Relaxed structures: Fm-3m PbF2(110) on F-43m GaSb(110)

1 cell of PbF2(110) on 1 of GaSb(110), with [1-10] along [1-10]; the film is strained by +3.7% and +3.7% in the plane and −3.9% along its normal. The learned potential PET-MAD placed the film on the substrate, for up to three pairs of terminations. DFT then relaxed up to 6 Å on each side of the interface, with the rest of the substrate held and the rest of the film rigid, and the same atoms of each slab alone.

The interface (18 F, 11 Ga, 9 Pb and 11 Sb atoms), relaxed in r2SCAN+rVV10:
49
Lattice="4.3202 0 0 0 6.1097 0 0 0 53.76" pbc="T T F"
Sb 2.155 1.736 6.807
Ga 4.313 0.458 7.587
Ga 2.165 3.026 9.144
Sb 0.003 4.568 9.272
Ga 0.003 0.015 11.415
Sb 2.163 1.552 11.379
Ga 2.16 3.055 13.561
Sb 0 4.582 13.561
Ga 0 0 15.721
Sb 2.16 1.527 15.721
Ga 2.16 3.055 17.881
Sb 0 4.582 17.881
Ga 0 0 20.041
Sb 2.16 1.527 20.041
Ga 2.16 3.055 22.201
Sb 0 4.582 22.201
Ga 4.318 0.002 24.356
Sb 2.158 1.532 24.375
Sb 4.317 4.568 26.504
Ga 2.157 3.034 26.566
Ga 4.315 0.186 28.49
Sb 2.155 1.637 28.816
F 4.314 5.248 30.078
Pb 2.154 3.943 31.031
F 4.314 3.15 31.77
Pb 4.313 1.001 32.829
F 2.153 2.236 32.873
F 2.152 5.515 33.055
F 4.312 2.203 34.778
Pb 2.153 3.961 34.893
F 4.314 5.262 34.962
Pb 4.315 0.802 36.892
F 2.153 2.291 36.891
F 2.155 5.425 36.893
F 4.315 2.37 38.896
Pb 2.155 3.857 38.896
F 4.313 5.346 38.894
Pb 4.315 0.802 40.899
F 2.153 2.291 40.897
F 2.155 5.425 40.899
F 4.312 2.38 42.896
Pb 2.151 3.858 42.873
F 4.315 5.328 42.891
Pb 4.288 0.801 45.048
F 2.136 2.381 45.007
F 2.134 5.338 44.998
F 0.045 2.451 46.787
Pb 1.969 3.855 46.833
F 0.033 5.245 46.771

The strained slab of Fm-3m PbF2(110) alone (18 F and 9 Pb atoms), relaxed in r2SCAN+rVV10:
27
Lattice="4.3202 0 0 0 6.1097 0 0 0 30.24" pbc="T T F"
Pb 1.979 3.904 7.219
F 0.042 2.506 7.266
F 0.039 5.294 7.272
Pb 4.291 0.85 8.996
F 2.131 2.421 9.027
F 2.13 5.395 9.028
F 4.312 2.435 11.133
F 4.305 5.377 11.138
Pb 2.158 3.907 11.16
Pb 4.314 0.851 13.116
F 2.152 2.339 13.114
F 2.154 5.474 13.116
F 4.314 2.419 15.119
Pb 2.154 3.906 15.119
F 4.312 5.394 15.117
Pb 4.314 0.851 17.122
F 2.152 2.339 17.12
F 2.154 5.474 17.122
F 4.311 2.428 19.119
Pb 2.151 3.906 19.095
F 4.314 5.377 19.114
F 2.135 2.43 21.23
F 2.133 5.387 21.221
Pb 4.287 0.849 21.271
F 0.044 2.5 23.01
F 0.032 5.294 22.994
Pb 1.968 3.904 23.056
